Relaxed structures from a DFT study of CH3NHC adsorbed on Ru(0001)

They can include metastable forms and reference structures, such as a clean host or a free molecule. Learned potentials proposed many of the starting structures, and made any amorphous part.

A slab (C2H4NRu64), relaxed in rev-vdW-DF2 with the first 32 atoms held:
71
Lattice="10.8425 0 0 -5.4212 9.3898 0 0 0 25" pbc="T T F"
Ru 0 1.565 6
Ru 2.711 1.565 6
Ru 5.421 1.565 6
Ru 8.132 1.565 6
Ru -1.355 3.912 6
Ru 1.355 3.912 6
Ru 4.066 3.912 6
Ru 6.777 3.912 6
Ru -2.711 6.26 6
Ru 0 6.26 6
Ru 2.711 6.26 6
Ru 5.421 6.26 6
Ru -4.066 8.607 6
Ru -1.355 8.607 6
Ru 1.355 8.607 6
Ru 4.066 8.607 6
Ru 1.355 0.783 8.138
Ru 4.066 0.783 8.138
Ru 6.777 0.783 8.138
Ru 9.487 0.783 8.138
Ru 0 3.13 8.138
Ru 2.711 3.13 8.138
Ru 5.421 3.13 8.138
Ru 8.132 3.13 8.138
Ru -1.355 5.477 8.138
Ru 1.355 5.477 8.138
Ru 4.066 5.477 8.138
Ru 6.777 5.477 8.138
Ru -2.711 7.825 8.138
Ru 0 7.825 8.138
Ru 2.711 7.825 8.138
Ru 5.421 7.825 8.138
Ru -1.348 3.899 10.245
Ru -0.001 1.565 10.273
Ru 2.716 1.563 10.268
Ru 5.427 1.562 10.266
Ru 8.138 1.567 10.271
Ru 1.353 3.907 10.269
Ru 4.074 3.91 10.267
Ru 6.791 3.901 10.267
Ru -2.704 6.258 10.28
Ru 0.003 6.259 10.282
Ru 2.719 6.258 10.266
Ru 5.423 6.261 10.269
Ru -4.056 8.6 10.272
Ru -1.35 8.604 10.266
Ru 1.359 8.603 10.271
Ru 4.073 8.592 10.268
Ru 9.488 0.734 12.327
Ru 1.349 0.79 12.334
Ru 4.068 0.783 12.33
Ru 6.782 0.79 12.337
Ru 2.692 3.133 12.334
Ru 5.445 3.132 12.334
Ru 1.401 5.501 12.325
Ru 4.065 5.464 12.329
Ru 6.739 5.499 12.323
Ru -2.716 7.842 12.334
Ru 0.013 7.843 12.334
Ru 2.705 7.818 12.329
Ru 5.434 7.823 12.332
Ru 0.084 3.089 12.409
Ru 8.05 3.084 12.414
Ru -1.353 5.548 12.394
C -1.356 3.836 13.57
N -1.326 4.824 14.556
H 7.459 4.888 14.969
H -0.4 4.988 14.961
C -2.433 5.044 15.5
H -2.386 6.076 15.87
H -2.365 4.332 16.337

A slab (C2H4NRu64), relaxed in rev-vdW-DF2 with the first 32 atoms held:
71
Lattice="10.8425 0 0 -5.4212 9.3898 0 0 0 25" pbc="T T F"
Ru 0 1.565 6
Ru 2.711 1.565 6
Ru 5.421 1.565 6
Ru 8.132 1.565 6
Ru -1.355 3.912 6
Ru 1.355 3.912 6
Ru 4.066 3.912 6
Ru 6.777 3.912 6
Ru -2.711 6.26 6
Ru 0 6.26 6
Ru 2.711 6.26 6
Ru 5.421 6.26 6
Ru -4.066 8.607 6
Ru -1.355 8.607 6
Ru 1.355 8.607 6
Ru 4.066 8.607 6
Ru 1.355 0.783 8.138
Ru 4.066 0.783 8.138
Ru 6.777 0.783 8.138
Ru 9.487 0.783 8.138
Ru 0 3.13 8.138
Ru 2.711 3.13 8.138
Ru 5.421 3.13 8.138
Ru 8.132 3.13 8.138
Ru -1.355 5.477 8.138
Ru 1.355 5.477 8.138
Ru 4.066 5.477 8.138
Ru 6.777 5.477 8.138
Ru -2.711 7.825 8.138
Ru 0 7.825 8.138
Ru 2.711 7.825 8.138
Ru 5.421 7.825 8.138
Ru -1.339 8.607 10.245
Ru 0.001 1.563 10.267
Ru 2.727 1.557 10.267
Ru 5.424 1.558 10.271
Ru 8.149 1.567 10.268
Ru -1.349 3.906 10.268
Ru 1.362 3.906 10.267
Ru 4.071 3.908 10.267
Ru 6.782 3.912 10.271
Ru -2.708 6.257 10.28
Ru 0.004 6.264 10.268
Ru 2.716 6.256 10.268
Ru 5.427 6.257 10.266
Ru -4.06 8.601 10.284
Ru 1.355 8.607 10.274
Ru 4.077 8.603 10.272
Ru 1.318 0.803 12.323
Ru 6.82 0.807 12.328
Ru 9.498 0.774 12.331
Ru 0.012 3.136 12.329
Ru 2.72 3.106 12.335
Ru 5.418 3.12 12.337
Ru 8.133 3.137 12.33
Ru -1.352 5.425 12.325
Ru 1.346 5.492 12.332
Ru 4.068 5.474 12.33
Ru 6.768 5.457 12.333
Ru 2.703 7.826 12.335
Ru 5.404 7.822 12.336
Ru 4.064 0.874 12.414
Ru -2.77 7.787 12.394
Ru 0.081 7.772 12.409
C -1.284 8.639 13.57
N -2.154 8.177 14.557
H -1.197 6.357 14.974
H -2.756 8.902 14.961
C -1.792 7.112 15.505
H -2.71 6.651 15.89
H -1.196 7.527 16.334

A slab (C2H4NRu64), relaxed in rev-vdW-DF2 with the first 32 atoms held:
71
Lattice="10.8425 0 0 -5.4212 9.3898 0 0 0 25" pbc="T T F"
Ru 0 1.565 6
Ru 2.711 1.565 6
Ru 5.421 1.565 6
Ru 8.132 1.565 6
Ru -1.355 3.912 6
Ru 1.355 3.912 6
Ru 4.066 3.912 6
Ru 6.777 3.912 6
Ru -2.711 6.26 6
Ru 0 6.26 6
Ru 2.711 6.26 6
Ru 5.421 6.26 6
Ru -4.066 8.607 6
Ru -1.355 8.607 6
Ru 1.355 8.607 6
Ru 4.066 8.607 6
Ru 1.355 0.783 8.138
Ru 4.066 0.783 8.138
Ru 6.777 0.783 8.138
Ru 9.487 0.783 8.138
Ru 0 3.13 8.138
Ru 2.711 3.13 8.138
Ru 5.421 3.13 8.138
Ru 8.132 3.13 8.138
Ru -1.355 5.477 8.138
Ru 1.355 5.477 8.138
Ru 4.066 5.477 8.138
Ru 6.777 5.477 8.138
Ru -2.711 7.825 8.138
Ru 0 7.825 8.138
Ru 2.711 7.825 8.138
Ru 5.421 7.825 8.138
Ru 6.772 3.894 10.229
Ru -1.341 8.621 10.228
Ru 0.006 1.558 10.268
Ru 2.717 1.555 10.27
Ru 5.425 1.563 10.27
Ru 8.143 1.562 10.274
Ru -1.356 3.908 10.269
Ru 1.357 3.912 10.265
Ru 4.078 3.912 10.27
Ru -2.705 6.256 10.271
Ru 0.003 6.263 10.269
Ru 2.72 6.258 10.269
Ru 5.433 6.25 10.273
Ru -4.052 8.602 10.274
Ru 1.363 8.599 10.274
Ru 4.062 8.61 10.273
Ru 1.365 0.831 12.336
Ru 4.055 0.775 12.329
Ru 6.776 0.783 12.331
Ru 9.477 0.802 12.332
Ru -0.002 3.126 12.329
Ru 2.704 3.134 12.327
Ru 5.423 3.14 12.328
Ru 8.121 3.15 12.325
Ru 4.029 5.447 12.335
Ru -1.322 5.459 12.335
Ru 1.358 5.481 12.329
Ru -0.023 7.825 12.324
Ru 2.69 7.825 12.33
Ru 6.794 5.459 12.415
Ru -2.695 7.821 12.415
Ru 5.361 7.862 12.407
C -3.991 6.992 13.681
N 6.001 7.511 14.633
H 4.899 5.769 15.006
H -4.556 8.413 15.029
C 5.208 6.674 15.547
H 4.32 7.234 15.867
H 5.814 6.387 16.421

A slab (C2H4NRu64), relaxed in rev-vdW-DF2 with the first 32 atoms held:
71
Lattice="10.8425 0 0 -5.4212 9.3898 0 0 0 25" pbc="T T F"
Ru 0 1.565 6
Ru 2.711 1.565 6
Ru 5.421 1.565 6
Ru 8.132 1.565 6
Ru -1.355 3.912 6
Ru 1.355 3.912 6
Ru 4.066 3.912 6
Ru 6.777 3.912 6
Ru -2.711 6.26 6
Ru 0 6.26 6
Ru 2.711 6.26 6
Ru 5.421 6.26 6
Ru -4.066 8.607 6
Ru -1.355 8.607 6
Ru 1.355 8.607 6
Ru 4.066 8.607 6
Ru 1.355 0.783 8.138
Ru 4.066 0.783 8.138
Ru 6.777 0.783 8.138
Ru 9.487 0.783 8.138
Ru 0 3.13 8.138
Ru 2.711 3.13 8.138
Ru 5.421 3.13 8.138
Ru 8.132 3.13 8.138
Ru -1.355 5.477 8.138
Ru 1.355 5.477 8.138
Ru 4.066 5.477 8.138
Ru 6.777 5.477 8.138
Ru -2.711 7.825 8.138
Ru 0 7.825 8.138
Ru 2.711 7.825 8.138
Ru 5.421 7.825 8.138
Ru -4.051 8.608 10.245
Ru 0.017 1.558 10.267
Ru 2.712 1.559 10.271
Ru 5.438 1.567 10.268
Ru 8.132 1.563 10.269
Ru -1.35 3.906 10.267
Ru 1.361 3.909 10.266
Ru 4.072 3.911 10.271
Ru 6.783 3.906 10.266
Ru -2.708 6.264 10.269
Ru 0.005 6.256 10.268
Ru 2.716 6.257 10.266
Ru 5.424 6.257 10.282
Ru -1.356 8.608 10.273
Ru 1.366 8.602 10.272
Ru 4.071 8.602 10.281
Ru 4.109 0.806 12.327
Ru 6.785 0.772 12.332
Ru 9.45 0.804 12.323
Ru 0.01 3.109 12.334
Ru 2.707 3.122 12.337
Ru 5.425 3.138 12.329
Ru 8.143 3.137 12.329
Ru 6.779 5.425 12.325
Ru -1.367 5.492 12.334
Ru 1.356 5.475 12.33
Ru 4.057 5.457 12.334
Ru -0.009 7.827 12.334
Ru 2.693 7.822 12.334
Ru 1.354 0.876 12.414
Ru -2.633 7.773 12.409
Ru 5.361 7.787 12.394
C -4 8.646 13.571
N 6.003 8.126 14.556
H 10.356 0.493 14.977
H 6.324 7.241 14.961
C 5.262 8.974 15.503
H 4.385 8.424 15.864
H -4.932 9.258 16.346
